Relaxed crystal structures

CsCoF4 (P4/mbm), relaxed in r2SCAN+U:
{"group": "P4/mbm", "cell": {"a": 5.524, "c": 6.361}, "sites": [["Cs", "2c", 0, 0.5, 0.5], ["Co", "2a", 0, 0, 0], ["F", "4e", 0, 0, 0.287], ["F", "4g", 0.2104, 0.7104, 0]]}

Co2OF3 (P21), relaxed in r2SCAN+U:
{"group": "P2_1", "cell": {"a": 4.582, "b": 4.631, "c": 6.239, "beta": 89.71}, "sites": [["Co", "2a", 0.7894, 0.0388, 0.8858], ["Co", "2a", 0.7508, 0, 0.3677], ["O", "2a", 0.0505, 0.3157, 0.8787], ["F", "2a", 0.4639, 0.7266, 0.8792], ["F", "2a", 0.0492, 0.3162, 0.3684], ["F", "2a", 0.441, 0.6966, 0.3718]]}
